Relaxed structures from a DFT study of a Ge dangling bond (backed by two Ge and one O) near the interface of Al2O3 on Ge(001)

They can include metastable forms and reference structures, such as a clean host or a free molecule. Learned potentials proposed many of the starting structures, and made any amorphous part.

A reaction's end (Al52Ge96H5O90, charge +1), relaxed in r2SCAN:
243
Lattice="11.3521 0 0 0 11.3521 0 0.9681 0.4424 29.8057" pbc="T T T"
O 8.518 8.746 0.087
Ge 5.011 10.574 0.405
Ge 2.057 1.956 0.516
Ge 4.394 4.229 0.48
Ge 7.474 1.422 0.68
Ge 10.586 4.878 0.714
Ge 1.07 6.537 0.808
Ge 7.456 7.442 0.829
Ge 9.876 9.707 0.874
Ge 3.352 0.318 1.882
Ge 5.971 2.933 1.911
Ge 0.287 3.034 1.901
Ge 3.074 5.739 1.949
Ge 5.82 8.799 1.96
Ge 8.846 5.851 2.092
Ge 0.237 8.469 2.068
Ge 8.767 0.064 2.182
Ge 1.754 10.121 3.207
Ge 4.462 7.257 3.322
Ge 10.278 1.555 3.376
Ge 1.751 4.302 3.447
Ge 7.336 4.409 3.359
Ge 4.631 1.594 3.491
Ge 7.325 9.999 3.525
Ge 10.184 7.227 3.613
Ge 0.358 0.134 4.762
Ge 8.796 2.975 4.771
Ge 5.932 5.856 4.766
Ge 3.08 8.686 4.752
Ge 5.978 0.128 4.895
Ge 3.152 2.943 4.887
Ge 0.312 5.741 4.854
Ge 8.763 8.646 4.955
Ge 4.549 4.428 6.232
Ge 10.213 4.36 6.241
Ge 1.696 7.237 6.218
Ge 4.516 10.054 6.232
Ge 10.247 10.1 6.233
Ge 1.728 1.519 6.272
Ge 7.41 1.562 6.258
Ge 7.342 7.202 6.292
Ge 5.96 2.991 7.641
Ge 3.13 5.835 7.647
Ge 0.269 8.632 7.644
Ge 8.833 0.15 7.668
Ge 0.275 2.95 7.654
Ge 8.807 5.785 7.659
Ge 5.932 8.654 7.667
Ge 3.138 11.458 7.679
Ge 1.702 10.035 9.044
Ge 4.556 1.553 9.086
Ge 10.23 1.556 9.097
Ge 1.701 4.395 9.061
Ge 7.388 4.379 9.058
Ge 4.532 7.239 9.081
Ge 10.208 7.214 9.101
Ge 7.382 10.071 9.072
Ge 5.991 5.825 10.44
Ge 11.659 11.455 10.446
Ge 6.002 0.162 10.517
Ge 8.764 2.949 10.48
Ge 3.086 2.951 10.493
Ge 11.659 5.8 10.526
Ge 3.096 8.641 10.475
Ge 8.779 8.641 10.51
Ge 4.573 4.396 11.806
Ge 4.512 10.077 11.849
Ge 1.697 1.463 11.935
Ge 10.197 4.337 11.889
Ge 7.352 7.208 11.939
Ge 10.223 10.106 11.864
Ge 7.42 1.565 11.993
Ge 1.694 7.283 11.957
Ge 3.279 5.889 13.219
Ge 11.315 2.609 13.287
Ge 5.934 3.047 13.303
Ge 8.822 5.769 13.317
Ge 5.905 8.703 13.281
Ge 11.62 8.77 13.338
Ge 3.134 11.413 13.378
Ge 8.957 11.533 13.388
H 1.193 3.721 13.776
Ge 7.385 10.101 14.604
Ge 4.668 1.46 14.694
Ge 10.191 7.306 14.662
Ge 7.444 4.329 14.774
Ge 2.102 4.535 14.839
Ge 4.527 7.286 14.778
Ge 1.633 10.155 14.909
Ge 10.095 1.612 15.228
Ge 11.762 5.923 15.855
Ge 6.453 0.477 15.989
Ge 6.278 6.076 16.001
Ge 8.574 8.577 16.037
Ge 3.185 2.721 16.171
Ge 2.773 8.39 16.171
Ge 7.867 2.501 16.409
Ge 0.584 0.426 16.581
O 7.5 7.234 16.678
O 1.472 7.101 16.851
H 11.062 5.165 16.993
O 1.771 1.928 17.093
O 6.363 3.15 17.387
O 9.106 9.518 17.378
H 5.929 11.535 17.385
O 3.568 9.163 17.481
O 3.612 3.529 17.686
O 5.783 5.863 17.725
O 8.691 2.329 18.065
O 11.738 10.985 18.093
O 6.467 9.152 18.183
Al 5.254 4.245 18.427
Al 1.832 3.165 18.597
Al 1.007 6.765 18.627
Al 6.595 7.361 18.571
Al 4.778 9.183 18.701
O 1.713 5.097 18.802
Al 7.043 2.408 19.006
O 11.4 3.073 18.989
Al 8.365 9.377 18.996
O 5.784 1.254 19.198
O 1.295 8.329 19.232
O 10.755 6.21 19.336
O 8.144 7.586 19.393
Al 11.714 9.779 19.412
Al 9.859 2.221 19.556
O 5.055 7.685 19.587
O 6.597 3.952 19.739
O 4.367 4.79 19.847
O 10.073 9.164 19.834
O 4.454 10.399 19.938
Al 11.18 4.583 20.058
O 7.707 10.652 20.051
O 2.488 3.017 20.24
Al 6.022 11.287 20.229
Al 9.788 7.439 20.342
O 8.1 1.889 20.366
Al 2.711 4.932 20.353
O 10.257 0.696 20.559
O 9.756 3.737 20.7
O 1.357 10.708 20.711
O 2.957 6.58 21.1
Al 3.095 10.482 21.105
Al 5.624 4.427 21.161
O 1.056 4.979 21.282
Al 4.529 7.504 21.286
Al 8.531 11.658 21.373
Al 8.405 3.112 21.638
Al 11.609 0.447 21.669
O 5.656 6.129 21.708
O 11.163 7.384 21.728
O 8.774 6.97 21.82
Al 2.72 2.391 21.888
Al 1.396 6.627 21.94
O 3.451 0.658 22.026
O 3.509 8.994 22.013
O 6.273 11.538 21.995
O 4.564 3.297 22.075
O 6.243 8.515 22.115
O 0.958 1.902 22.331
Al 7.073 6.981 22.296
O 7.252 4.206 22.351
O 8.817 1.662 22.594
O 8.497 10.33 22.691
Al 4.913 0.609 23.072
Al 10.032 7.099 23.067
Al 6.76 9.86 23.133
O 11.262 10.888 23.165
O 2.57 3.254 23.507
O 1.714 6.708 23.602
Al 4.291 3.461 23.828
Al 3.849 9.07 23.769
O 5.111 10.38 23.87
O 7.399 6.437 23.962
Al 9.755 10.245 23.993
Al 0.892 2.692 24.065
Al 7.109 4.582 24.116
O 10.38 5.778 24.236
O 9.996 8.449 24.189
O 4.827 1.83 24.328
Al 8.861 1.829 24.31
O 10.288 2.891 24.446
O 4.441 7.598 24.381
O 5.303 4.774 24.532
O 7.37 2.76 24.591
O 2.582 10.013 24.647
Al 1.041 10.909 24.569
Al 12.127 5.918 24.735
O 7.135 9.113 24.851
O 9.016 11.561 25.016
O 1.313 1.229 25.062
O 0.871 4.235 25.195
Al 9.931 4.399 25.409
Al 4.9 6.343 25.441
Al 7.646 7.461 25.386
O 11.207 10.063 25.592
O 8.152 4.714 25.691
Al 10.72 8.249 25.953
Al 5.167 1.468 26.072
O 12.015 6.97 26.155
O 6.571 11.728 26.202
Al 6.418 9.969 26.289
Al 7.297 3.242 26.35
O 9.048 7.63 26.424
Al 3.239 10.136 26.373
O 3.718 0.568 26.467
O 6.337 6.882 26.477
O 2.765 3.085 26.66
O 3.768 5.872 26.718
Al 2.12 1.431 26.768
O 5.644 2.984 26.835
Al 8.386 11.674 26.757
O 8.503 2.145 26.937
Al 0.914 3.831 26.971
O 2.756 8.498 26.971
O 4.875 9.59 26.971
O 10.451 4.051 27.065
O 1.689 10.96 27.234
Al 2.146 6.822 27.275
O 7.911 9.953 27.343
Al 11.259 10.569 27.446
O 11.936 2.159 27.502
Al 3.477 4.335 27.608
O 9.978 11.739 27.597
O 10.713 8.901 27.67
Al 10.14 2.272 27.779
O 1.784 5.075 27.88
Al 8.982 8.658 27.956
Al 6.394 6.818 28.284
Al 3.884 8.607 28.44
O 6.238 5.179 28.875
O 8.002 7.445 28.906
H 5.535 10.54 28.855
O 2.615 1.349 28.989
O 2.553 7.317 28.978
Al 2.134 11.028 29.001
H 10.963 5.052 29.149
O 5.252 7.785 29.085
O 11.77 10.793 29.315
O 9.617 2.601 29.448
O 3.958 3.762 29.371
O 3.297 9.91 29.469
O 7.316 0.747 29.658

A reaction's end (Al52Ge96H5O90, charge +1), relaxed in r2SCAN:
243
Lattice="11.3521 0 0 0 11.3521 0 0.9681 0.4424 29.8057" pbc="T T T"
O 8.523 8.749 0.089
Ge 5.027 10.569 0.415
Ge 2.069 1.957 0.518
Ge 4.403 4.229 0.476
Ge 7.483 1.422 0.683
Ge 10.604 4.878 0.724
Ge 1.083 6.541 0.81
Ge 7.468 7.442 0.833
Ge 9.883 9.708 0.875
Ge 3.367 0.319 1.884
Ge 5.984 2.936 1.911
Ge 0.312 3.038 1.911
Ge 3.091 5.743 1.947
Ge 5.841 8.801 1.973
Ge 8.863 5.855 2.098
Ge 0.252 8.474 2.067
Ge 8.784 0.068 2.185
Ge 1.773 10.122 3.209
Ge 4.482 7.255 3.325
Ge 10.303 1.556 3.376
Ge 7.356 4.408 3.361
Ge 4.651 1.594 3.494
Ge 1.777 4.308 3.456
Ge 7.349 10.002 3.534
Ge 10.205 7.231 3.618
Ge 0.384 0.139 4.764
Ge 8.826 2.978 4.769
Ge 5.955 5.857 4.769
Ge 3.103 8.686 4.753
Ge 6.002 0.132 4.902
Ge 3.182 2.947 4.895
Ge 0.337 5.748 4.862
Ge 8.79 8.65 4.965
Ge 4.585 4.428 6.242
Ge 10.24 4.362 6.245
Ge 1.724 7.244 6.226
Ge 4.541 10.052 6.234
Ge 10.278 10.108 6.238
Ge 1.757 1.521 6.276
Ge 7.449 1.564 6.256
Ge 7.366 7.201 6.296
Ge 6.018 2.996 7.643
Ge 0.304 8.648 7.65
Ge 8.868 0.155 7.678
Ge 0.307 2.955 7.66
Ge 3.161 5.838 7.651
Ge 8.832 5.786 7.664
Ge 5.959 8.654 7.672
Ge 3.167 11.456 7.681
Ge 4.613 1.547 9.062
Ge 10.268 1.56 9.108
Ge 1.738 4.397 9.066
Ge 7.437 4.378 9.086
Ge 4.563 7.239 9.09
Ge 10.239 7.223 9.089
Ge 1.731 10.046 9.064
Ge 7.416 10.069 9.076
Ge 6.038 0.159 10.518
Ge 3.164 2.944 10.458
Ge 8.837 2.963 10.515
Ge 6.021 5.823 10.454
Ge 11.686 5.821 10.512
Ge 3.126 8.64 10.486
Ge 8.814 8.638 10.514
Ge 0.354 11.484 10.472
Ge 4.595 4.397 11.812
Ge 1.782 1.505 11.916
Ge 10.287 4.353 11.913
Ge 7.385 7.204 11.949
Ge 4.549 10.072 11.855
Ge 10.264 10.105 11.864
Ge 7.45 1.578 11.991
Ge 1.726 7.272 11.959
Ge 3.211 5.786 13.24
Ge 11.713 2.899 13.319
Ge 5.949 3.034 13.31
Ge 8.881 5.777 13.322
Ge 5.901 8.664 13.291
Ge 11.641 8.759 13.345
Ge 3.181 11.427 13.37
Ge 8.932 11.486 13.366
Ge 1.856 4.318 14.635
Ge 7.392 10.066 14.614
Ge 4.664 1.482 14.733
Ge 4.509 7.202 14.747
Ge 10.227 7.303 14.699
Ge 7.465 4.343 14.758
Ge 10.47 1.436 14.884
Ge 1.717 10.103 14.896
H 9.641 2.504 15.635
Ge 11.793 5.863 15.83
Ge 6.44 0.434 15.992
Ge 6.275 6.062 16
Ge 3.122 2.788 16.118
Ge 8.585 8.557 16.052
Ge 2.808 8.319 16.162
Ge 7.668 2.551 16.463
Ge 0.704 0.368 16.564
O 7.483 7.229 16.686
O 1.518 7.037 16.832
H 11.063 5.161 16.988
O 1.776 1.89 17.088
O 6.226 3.143 17.405
O 9.089 9.511 17.393
H 5.944 11.515 17.403
O 3.567 9.138 17.468
O 3.53 3.576 17.662
O 5.756 5.864 17.722
O 8.604 2.358 18.041
O 11.669 11.013 18.079
O 6.449 9.151 18.194
Al 5.171 4.272 18.431
Al 1.804 3.154 18.586
Al 0.971 6.766 18.601
Al 6.576 7.357 18.57
Al 4.758 9.174 18.702
O 1.643 5.088 18.83
Al 6.979 2.417 19.046
O 11.366 3.063 18.962
Al 8.335 9.377 19.004
O 5.736 1.255 19.227
O 1.248 8.345 19.169
O 10.724 6.221 19.331
O 8.119 7.585 19.4
Al 11.672 9.79 19.392
Al 9.823 2.23 19.537
O 5.033 7.676 19.588
O 6.543 3.975 19.729
O 10.041 9.173 19.845
O 4.312 4.802 19.862
O 4.425 10.389 19.937
Al 11.17 4.59 20.032
O 7.68 10.663 20.05
O 2.453 3.011 20.235
Al 5.991 11.277 20.239
Al 9.762 7.442 20.344
O 8.076 1.907 20.364
Al 2.657 4.93 20.366
O 10.226 0.705 20.548
O 9.738 3.746 20.678
O 1.328 10.709 20.694
O 2.911 6.59 21.09
Al 3.064 10.479 21.102
Al 5.59 4.436 21.166
O 1.016 4.973 21.3
Al 4.49 7.5 21.282
Al 8.508 11.664 21.371
Al 8.402 3.125 21.641
Al 11.581 0.449 21.657
O 5.621 6.134 21.718
O 11.137 7.391 21.727
O 8.748 6.97 21.822
Al 2.695 2.386 21.884
Al 1.361 6.625 21.946
O 3.427 0.654 22.024
O 3.484 8.993 22.012
O 6.251 11.539 22
O 4.542 3.294 22.072
O 6.226 8.523 22.113
O 0.935 1.9 22.326
O 7.235 4.213 22.345
Al 7.046 6.985 22.297
O 8.803 1.669 22.589
O 8.478 10.337 22.689
Al 4.888 0.606 23.074
Al 10.007 7.101 23.068
Al 6.743 9.863 23.136
O 11.244 10.889 23.157
O 2.549 3.253 23.5
O 1.695 6.714 23.604
Al 4.27 3.46 23.826
Al 3.831 9.068 23.768
O 5.091 10.379 23.87
O 7.378 6.44 23.962
Al 9.738 10.247 23.99
Al 0.871 2.695 24.06
Al 7.092 4.584 24.113
O 10.363 5.782 24.237
O 9.976 8.452 24.189
O 4.809 1.831 24.326
Al 8.845 1.832 24.308
O 10.271 2.896 24.44
O 4.426 7.596 24.378
O 5.286 4.773 24.527
O 7.354 2.763 24.588
O 2.565 10.014 24.643
Al 1.025 10.91 24.561
Al 12.11 5.922 24.737
O 7.121 9.118 24.851
O 9.003 11.565 25.013
O 1.298 1.23 25.053
O 0.856 4.237 25.191
Al 9.916 4.402 25.409
Al 4.89 6.345 25.439
Al 7.634 7.465 25.385
O 11.194 10.066 25.587
O 8.137 4.716 25.688
Al 10.707 8.253 25.952
Al 5.155 1.471 26.069
O 12.003 6.972 26.157
O 6.56 11.732 26.201
Al 7.284 3.245 26.35
Al 6.408 9.973 26.292
O 9.035 7.634 26.424
Al 3.226 10.138 26.37
O 3.707 0.57 26.461
O 6.327 6.885 26.477
O 2.757 3.087 26.65
O 3.761 5.873 26.716
Al 2.109 1.434 26.755
O 5.63 2.988 26.833
Al 8.376 11.677 26.756
O 8.493 2.149 26.934
Al 0.904 3.835 26.967
O 2.746 8.498 26.966
O 4.864 9.594 26.969
O 10.441 4.053 27.062
O 1.679 10.965 27.229
Al 2.138 6.823 27.275
O 7.902 9.957 27.343
Al 11.251 10.572 27.444
O 11.929 2.162 27.494
Al 3.472 4.333 27.604
O 9.97 11.743 27.591
O 10.704 8.906 27.666
Al 10.132 2.275 27.775
O 1.779 5.075 27.876
Al 8.975 8.663 27.957
Al 6.392 6.821 28.284
Al 3.88 8.61 28.435
O 6.246 5.18 28.871
O 8 7.451 28.91
H 5.547 10.524 28.87
O 2.608 1.356 28.992
O 2.552 7.318 28.975
Al 2.13 11.036 28.996
O 5.247 7.786 29.08
H 10.977 5.047 29.163
O 11.766 10.796 29.31
O 9.618 2.603 29.445
O 3.963 3.764 29.365
O 3.292 9.915 29.46
O 7.327 0.743 29.662

A reaction's end (Al52Ge96H5O90, charge +1), relaxed in r2SCAN:
243
Lattice="11.3521 0 0 0 11.3521 0 0.9681 0.4424 29.8057" pbc="T T T"
O 8.527 8.735 0.095
Ge 5.03 10.564 0.435
Ge 2.07 1.958 0.522
Ge 4.4 4.219 0.484
Ge 7.485 1.417 0.694
Ge 10.606 4.87 0.737
Ge 1.084 6.534 0.816
Ge 7.465 7.434 0.844
Ge 9.886 9.701 0.879
Ge 3.367 0.317 1.895
Ge 5.985 2.928 1.926
Ge 0.316 3.032 1.925
Ge 3.093 5.738 1.956
Ge 5.847 8.796 1.991
Ge 8.865 5.848 2.108
Ge 0.256 8.469 2.074
Ge 8.789 0.06 2.193
Ge 1.779 10.114 3.222
Ge 4.489 7.245 3.339
Ge 10.309 1.545 3.388
Ge 7.363 4.402 3.375
Ge 4.655 1.582 3.51
Ge 1.784 4.3 3.468
Ge 7.359 9.994 3.547
Ge 10.211 7.224 3.627
Ge 0.393 0.131 4.78
Ge 8.833 2.968 4.782
Ge 5.963 5.849 4.786
Ge 3.111 8.677 4.766
Ge 6.011 0.12 4.917
Ge 3.187 2.939 4.911
Ge 0.343 5.739 4.874
Ge 8.798 8.641 4.98
Ge 1.733 7.232 6.238
Ge 1.767 1.509 6.299
Ge 7.452 1.56 6.269
Ge 10.257 4.343 6.261
Ge 4.595 4.417 6.256
Ge 7.377 7.192 6.315
Ge 4.554 10.036 6.252
Ge 10.285 10.102 6.252
Ge 8.878 0.159 7.688
Ge 0.323 2.942 7.693
Ge 6.015 2.981 7.666
Ge 3.171 5.823 7.663
Ge 8.841 5.76 7.674
Ge 0.314 8.641 7.657
Ge 5.97 8.641 7.7
Ge 3.189 11.446 7.7
Ge 4.616 1.539 9.105
Ge 10.275 1.548 9.141
Ge 7.448 4.349 9.102
Ge 1.774 4.377 9.098
Ge 4.578 7.205 9.111
Ge 10.257 7.199 9.081
Ge 1.753 10.031 9.07
Ge 7.423 10.088 9.085
Ge 3.18 2.928 10.537
Ge 0.361 5.807 10.513
Ge 6.027 5.773 10.479
Ge 3.142 8.619 10.491
Ge 8.826 8.632 10.468
Ge 0.386 11.472 10.483
Ge 6.06 0.176 10.566
Ge 8.834 2.946 10.557
Ge 10.302 10.051 11.819
Ge 4.652 4.347 11.913
Ge 10.293 4.37 11.909
Ge 7.386 7.23 11.889
Ge 4.54 10.075 11.856
Ge 1.754 1.497 11.993
Ge 1.755 7.247 11.971
Ge 7.473 1.578 12.089
Ge 8.93 5.893 13.23
Ge 3.225 5.751 13.268
Ge 5.908 8.65 13.251
Ge 11.662 8.728 13.337
Ge 8.989 11.397 13.328
Ge 11.641 2.907 13.388
Ge 3.172 11.383 13.411
Ge 5.954 2.978 13.5
H 8.078 4.945 14.118
Ge 7.428 9.992 14.561
Ge 1.881 4.263 14.659
Ge 4.558 7.189 14.73
Ge 10.277 7.289 14.709
Ge 4.685 1.352 14.805
Ge 10.42 1.358 14.935
Ge 1.721 10.047 14.895
Ge 6.969 3.809 15.673
Ge 11.825 5.824 15.84
Ge 6.593 0.375 15.984
Ge 8.623 8.533 16.045
Ge 3.13 2.706 16.15
Ge 6.315 6.101 16.061
Ge 8.498 2.039 16.222
Ge 2.831 8.282 16.169
Ge 0.716 0.315 16.569
O 7.587 7.18 16.707
O 1.532 7.013 16.848
H 11.066 5.149 16.995
O 1.763 1.839 17.109
O 6.111 3.311 17.233
O 9.06 9.529 17.383
H 6.172 11.331 17.374
O 3.523 9.145 17.482
O 3.457 3.581 17.672
O 5.672 5.978 17.757
O 8.695 2.268 18.017
O 11.641 10.991 18.087
O 6.405 9.123 18.165
Al 5.091 4.334 18.399
Al 1.784 3.147 18.595
Al 0.946 6.768 18.608
Al 6.517 7.38 18.651
Al 4.725 9.205 18.705
Al 7.014 2.475 18.853
O 1.6 5.09 18.864
O 5.764 1.306 18.982
O 11.357 3.051 18.971
Al 8.315 9.389 18.998
O 1.226 8.34 19.187
O 10.694 6.229 19.335
O 8.077 7.607 19.438
Al 11.65 9.784 19.406
Al 9.825 2.203 19.564
O 6.494 3.984 19.623
O 4.987 7.738 19.641
O 10.013 9.173 19.845
O 4.268 4.817 19.859
O 4.403 10.476 19.892
Al 11.159 4.594 20.027
O 7.625 10.688 19.998
Al 5.96 11.406 20.108
O 2.428 3.016 20.248
O 8.028 1.964 20.293
Al 2.621 4.93 20.394
Al 9.74 7.446 20.351
O 10.169 0.7 20.567
O 9.728 3.752 20.673
O 1.305 10.718 20.698
Al 5.57 4.42 21.117
O 2.89 6.585 21.126
Al 3.055 10.509 21.084
O 0.981 4.981 21.323
Al 4.461 7.499 21.315
Al 8.332 0.353 21.379
Al 8.365 3.141 21.596
Al 11.533 0.446 21.655
O 5.605 6.117 21.685
O 11.12 7.415 21.738
O 6.273 0.43 21.829
O 8.743 6.942 21.827
Al 2.664 2.375 21.886
O 3.427 0.672 22.007
Al 1.334 6.633 21.962
O 3.484 9.021 21.992
O 4.532 3.29 22.054
O 6.228 8.48 22.144
O 0.91 1.888 22.33
O 7.204 4.226 22.312
Al 7.039 6.935 22.282
O 8.747 1.697 22.563
O 8.394 10.357 22.712
Al 4.954 0.679 22.978
Al 9.993 7.106 23.075
Al 6.759 9.743 23.224
O 11.218 10.882 23.157
O 2.533 3.254 23.491
O 1.673 6.729 23.619
Al 3.851 9.122 23.741
Al 4.256 3.465 23.808
O 5.148 10.427 23.753
O 7.361 6.427 23.961
Al 9.712 10.259 23.977
Al 0.852 2.695 24.055
Al 7.068 4.577 24.099
O 10.347 5.793 24.248
O 9.932 8.464 24.191
O 4.815 1.839 24.297
Al 8.827 1.842 24.281
O 10.254 2.899 24.427
O 4.428 7.643 24.37
O 5.262 4.787 24.509
O 7.341 2.773 24.582
O 2.586 10.043 24.631
Al 1.02 10.912 24.55
Al 12.094 5.925 24.746
O 7.097 9.076 24.909
O 8.996 11.579 25.002
O 1.281 1.232 25.051
O 0.838 4.237 25.188
Al 9.904 4.401 25.406
Al 4.867 6.364 25.424
Al 7.633 7.414 25.412
O 11.203 10.059 25.585
O 8.123 4.724 25.684
Al 5.153 1.468 26.04
Al 10.695 8.259 25.955
O 11.985 6.974 26.165
O 6.556 11.721 26.195
Al 7.274 3.252 26.349
Al 6.412 9.965 26.344
O 3.703 0.576 26.447
O 9.031 7.624 26.442
Al 3.216 10.144 26.372
O 6.308 6.862 26.485
O 2.746 3.094 26.643
Al 2.104 1.439 26.748
O 3.738 5.881 26.699
Al 8.375 11.687 26.75
O 5.619 2.985 26.814
O 8.479 2.155 26.939
Al 0.895 3.836 26.966
O 2.731 8.505 26.967
O 4.851 9.597 26.973
O 10.429 4.051 27.059
O 1.678 10.972 27.23
Al 2.124 6.828 27.275
O 7.91 9.966 27.364
Al 11.25 10.576 27.44
O 11.925 2.165 27.496
Al 3.461 4.339 27.597
O 9.971 11.75 27.576
O 10.698 8.914 27.666
Al 10.126 2.277 27.775
O 1.769 5.078 27.874
Al 8.975 8.661 27.975
Al 6.381 6.812 28.293
Al 3.863 8.61 28.439
O 6.245 5.173 28.881
O 7.987 7.451 28.919
H 5.545 10.511 28.895
O 2.606 1.36 28.996
O 2.541 7.318 28.977
Al 2.124 11.042 28.999
O 5.232 7.783 29.075
H 10.982 5.036 29.176
O 11.759 10.797 29.31
O 9.615 2.594 29.448
O 3.958 3.767 29.363
O 3.281 9.917 29.464
O 7.328 0.736 29.675
